Relaxed crystal structures

LaAsO3 (P21/m), relaxed in HSE06:
{"group": "P2_1/m", "cell": {"a": 4.428, "b": 5.324, "c": 6.219, "beta": 105.62}, "sites": [["La", "2e", 0.1629, 0.25, 0.2969], ["As", "2e", 0.422, 0.25, 0.8537], ["O", "2e", 0.8267, 0.25, 0.8823], ["O", "4f", 0.3074, 0.0044, 0.6588]]}

LaAlO3 (R-3c), relaxed in HSE06:
{"group": "R-3c", "cell": {"a": 5.36, "c": 13.069}, "sites": [["La", "6a", 0, 0, 0.25], ["Al", "6b", 0, 0, 0], ["O", "18e", 0.4648, 0, 0.25]]}

LaGaO3 (R-3c), relaxed in HSE06:
{"group": "R-3c", "cell": {"a": 5.527, "c": 13.32}, "sites": [["La", "6a", 0, 0, 0.25], ["Ga", "6b", 0, 0, 0], ["O", "18e", 0.4357, 0, 0.25]]}

ZnTiO3 (R-3), relaxed in HSE06:
{"group": "R-3", "cell": {"a": 5.067, "c": 13.914}, "sites": [["Zn", "6c", 0, 0, 0.1387], ["Ti", "6c", 0, 0, 0.3534], ["O", "18f", 0.0155, 0.3717, 0.9217]]}

MgTiO3 (R-3), relaxed in HSE06:
{"group": "R-3", "cell": {"a": 5.043, "c": 13.868}, "sites": [["Mg", "6c", 0, 0, 0.1448], ["Ti", "6c", 0, 0, 0.3553], ["O", "18f", 0.0173, 0.3726, 0.9205]]}

CdSnO3 (R-3), relaxed in HSE06:
{"group": "R-3", "cell": {"a": 5.461, "c": 15.083}, "sites": [["Cd", "6c", 0, 0, 0.1342], ["Sn", "6c", 0, 0, 0.3453], ["O", "18f", 0.0196, 0.384, 0.9242]]}

LiAsO3 (C2/c), relaxed in HSE06:
{"group": "C2/c", "cell": {"a": 10.67, "b": 9.882, "c": 5.238, "beta": 114.83}, "sites": [["Li", "4e", 0, 0.1661, 0.25], ["Li", "4e", 0, 0.8055, 0.25], ["As", "8f", 0.2105, 0.4061, 0.2382], ["O", "8f", 0.1204, 0.268, 0.1164], ["O", "8f", 0.1208, 0.0991, 0.6202], ["O", "8f", 0.15, 0.4702, 0.4763]]}

KVO3 (Pbcm), relaxed in HSE06:
{"group": "Pbcm", "cell": {"a": 5.307, "b": 10.81, "c": 5.679}, "sites": [["K", "4d", 0.0557, 0.1051, 0.25], ["V", "4d", 0.484, 0.838, 0.25], ["O", "4c", 0.4108, 0.25, 0], ["O", "4d", 0.1776, 0.8528, 0.25], ["O", "4d", 0.3815, 0.4721, 0.25]]}

RbVO3 (Pbcm), relaxed in HSE06:
{"group": "Pbcm", "cell": {"a": 5.431, "b": 11.55, "c": 5.709}, "sites": [["Rb", "4d", 0.0651, 0.1017, 0.25], ["V", "4d", 0.4757, 0.8333, 0.25], ["O", "4c", 0.4287, 0.25, 0], ["O", "4d", 0.178, 0.8523, 0.25], ["O", "4d", 0.3835, 0.4566, 0.25]]}
